Relaxed crystal structures

LiBeB (P21/m), relaxed in r2SCAN+rVV10:
{"group": "P2_1/m", "cell": {"a": 3.701, "b": 2.999, "c": 5.748, "beta": 98.78}, "sites": [["Li", "2e", 0.2236, 0.25, 0.3369], ["Be", "2e", 0.3515, 0.25, 0.8897], ["B", "2e", 0.882, 0.25, 0.9736]]}

K2SrAu4 (R-3m), relaxed in optB88-vdW:
{"group": "R-3m", "cell": {"a": 4.91, "c": 27.362}, "sites": [["K", "6c", 0, 0, 0.1327], ["Sr", "3a", 0, 0, 0], ["Au", "6c", 0, 0, 0.2667], ["Au", "6c", 0, 0, 0.398]]}

K2SrAu4 (R-3m), relaxed in r2SCAN+rVV10:
{"group": "R-3m", "cell": {"a": 4.85, "c": 27.044}, "sites": [["K", "6c", 0, 0, 0.1333], ["Sr", "3a", 0, 0, 0], ["Au", "6c", 0, 0, 0.269], ["Au", "6c", 0, 0, 0.3975]]}

CeS2Br2 (C2/m), relaxed in r2SCAN+rVV10:
{"group": "C2/m", "cell": {"a": 7.107, "b": 12.938, "c": 7.022, "beta": 112.02}, "sites": [["Ce", "4g", 0, 0.1474, 0], ["S", "4i", 0.1348, 0, 0.313], ["S", "4i", 0.3085, 0, 0.1382], ["Br", "8j", 0.2647, 0.3033, 0.2532]]}

Sb5Se5S2 (P-3m1), relaxed in r2SCAN+rVV10:
{"group": "P-3m1", "cell": {"a": 4.094, "c": 21.754}, "sites": [["Sb", "1a", 0, 0, 0], ["S", "2d", "1/3", "2/3", 0.0685], ["Sb", "2d", "1/3", "2/3", 0.8487], ["Se", "2c", 0, 0, 0.2175], ["Se", "2d", "1/3", "2/3", 0.3457], ["Sb", "2d", "1/3", "2/3", 0.5848], ["Se", "1b", 0, 0, 0.5]]}

SnSb4Se5S2 (P-3m1), relaxed in r2SCAN+rVV10:
{"group": "P-3m1", "cell": {"a": 4.019, "c": 22.522}, "sites": [["Sn", "1a", 0, 0, 0], ["S", "2d", "1/3", "2/3", 0.0747], ["Sb", "2d", "1/3", "2/3", 0.8464], ["Se", "2c", 0, 0, 0.2219], ["Se", "2d", "1/3", "2/3", 0.3476], ["Sb", "2d", "1/3", "2/3", 0.5836], ["Se", "1b", 0, 0, 0.5]]}

CaCoB (P4/nmm), relaxed in r2SCAN+rVV10:
{"group": "P4/nmm", "origin": 2, "cell": {"a": 3.558, "c": 8.015}, "sites": [["Ca", "2c", 0.25, 0.25, 0.291], ["Co", "2a", 0.75, 0.25, 0], ["B", "2c", 0.25, 0.25, 0.8957]]}

Ba2SrIr (Cmcm), relaxed in r2SCAN+rVV10:
{"group": "Cmcm", "cell": {"a": 4.306, "b": 14.417, "c": 10.1}, "sites": [["Ir", "4c", 0, 0.2396, 0.25], ["Sr", "4c", 0, 0.5931, 0.25], ["Ba", "8f", 0, 0.1525, 0.5735]]}
